Relaxed point defects in MnHf29N40 (C2/m)

Each is one defect in a periodic cell, named by the atoms that it adds and removes. Nearby atoms may have rearranged, and its site needn't be the most stable one. Unless it was free, the lattice is the bulk crystal's, which may come from another functional.

One N vacancy (Hf58Mn2N79, net moment 7 μB), relaxed in r2SCAN:
139
Lattice="-10.518 0 -0.0032 3.0508 0 -10.8408 0 -15.9621 0" pbc="T T T"
Hf -7.47 -12.847 -10.824
Hf -2.196 -11.096 -10.838
Mn -2.206 -7.981 -10.836
Hf -2.196 -4.866 -10.838
Hf -7.47 -3.116 -10.824
N 1.661 -14.415 -10.254
N 1.661 -1.547 -10.254
N -3.661 -12.811 -10.213
N 1.623 -11.188 -10.248
N -3.678 -9.627 -10.229
N 1.595 -7.981 -10.249
N -3.678 -6.335 -10.229
N 1.623 -4.775 -10.248
N -3.661 -3.151 -10.213
N -3.666 0 -10.225
Hf -4.929 -14.305 -9.404
Hf 0.246 -12.759 -9.366
Hf -5.028 -11.156 -9.358
Hf 0.225 -9.564 -9.394
Hf -4.948 -7.981 -9.362
Hf 0.225 -6.398 -9.394
Hf -5.028 -4.806 -9.358
Hf 0.246 -3.203 -9.366
Hf -4.929 -1.658 -9.404
Hf 0.341 0 -9.374
N -1.177 -7.981 -9.077
N -1.077 -14.374 -9.014
N -6.368 -12.801 -8.995
N -1.108 -11.187 -9.001
N -6.371 -9.569 -8.999
N -6.371 -6.393 -8.999
N -1.108 -4.775 -9.001
N -6.368 -3.161 -8.995
N -1.077 -1.588 -9.014
N -4.883 -14.412 -7.301
N 0.424 -12.764 -7.269
N -4.858 -11.179 -7.264
N 0.402 -9.559 -7.28
N -4.842 -7.981 -7.265
N 0.402 -6.403 -7.28
N -4.858 -4.783 -7.264
N 0.424 -3.198 -7.269
N -4.883 -1.55 -7.301
N 0.444 0 -7.273
Hf -0.914 -14.372 -6.934
Hf -6.207 -12.784 -6.918
Hf -0.933 -11.166 -6.914
Hf -6.204 -9.573 -6.919
Hf -0.962 -7.981 -6.948
Hf -6.204 -6.389 -6.919
Hf -0.933 -4.796 -6.914
Hf -6.207 -3.178 -6.918
Hf -0.914 -1.59 -6.934
Hf -6.145 0 -6.716
N -7.568 -14.369 -6.012
N -2.314 -12.776 -6.041
N -7.571 -11.173 -6.009
N -2.316 -9.577 -6.029
N -7.564 -7.981 -6.012
N -2.316 -6.385 -6.029
N -7.571 -4.79 -6.009
N -2.314 -3.186 -6.041
N -7.568 -1.593 -6.012
N -2.304 0 -6.045
Hf -3.7 -14.337 -5.44
Hf 1.517 -12.763 -5.421
Hf -3.746 -11.165 -5.426
Hf 1.518 -9.567 -5.416
Hf -3.736 -7.981 -5.426
Hf 1.518 -6.395 -5.416
Hf -3.746 -4.797 -5.426
Hf 1.517 -3.199 -5.421
Hf -3.7 -1.626 -5.44
Hf 1.521 0 -5.403
N -5.196 0 -4.855
N 0.093 -14.366 -4.83
N -5.167 -12.774 -4.832
N 0.09 -11.17 -4.829
N -5.165 -9.582 -4.816
N 0.085 -7.981 -4.825
N -5.165 -6.38 -4.816
N 0.09 -4.793 -4.829
N -5.167 -3.188 -4.832
N 0.093 -1.597 -4.83
Hf -1.276 0 -3.953
Hf -6.544 -14.353 -3.894
Hf -1.275 -12.766 -3.936
Hf -6.542 -11.163 -3.938
Hf -1.285 -9.572 -3.925
Hf -6.511 -7.981 -3.895
Hf -1.285 -6.39 -3.925
Hf -6.542 -4.799 -3.938
Hf -1.275 -3.196 -3.936
Hf -6.544 -1.61 -3.894
N -2.644 -14.364 -3.597
N -7.898 -12.772 -3.572
N -2.624 -11.181 -3.583
N -7.871 -9.561 -3.559
N -2.646 -7.981 -3.577
N -7.871 -6.401 -3.559
N -2.624 -4.781 -3.583
N -7.898 -3.19 -3.572
N -2.644 -1.599 -3.597
N -7.897 0 -3.557
N -1.08 -12.786 -1.853
N -1.08 -3.176 -1.853
N -1.091 0 -1.883
N -6.385 -14.364 -1.827
N -6.368 -11.2 -1.836
N -1.114 -9.57 -1.845
N -6.29 -7.981 -1.764
N -1.114 -6.393 -1.845
N -6.368 -4.762 -1.836
N -6.385 -1.598 -1.827
Hf -2.414 -14.389 -1.498
Hf -7.717 -12.742 -1.487
Hf -2.446 -11.182 -1.482
Hf -2.532 -7.981 -1.478
Hf -2.446 -4.78 -1.482
Hf -7.717 -3.221 -1.487
Hf -2.414 -1.573 -1.498
Hf -7.69 -9.562 -1.443
Hf -7.69 -6.4 -1.443
Hf -7.772 0 -1.445
N -3.819 -12.781 -0.596
N -9.087 -11.187 -0.596
N -3.801 -9.626 -0.605
N -9.066 -7.981 -0.6
N -3.801 -6.337 -0.605
N -9.087 -4.775 -0.596
N -3.819 -3.181 -0.596
N -3.812 0 -0.615
N -9.111 -14.448 -0.502
N -9.111 -1.514 -0.502
Mn -0.001 0 -0.069
Hf -5.211 -14.359 -0.025
Hf -0.005 -9.593 -0.008
Hf -0.005 -6.37 -0.008
Hf -5.211 -1.604 -0.025
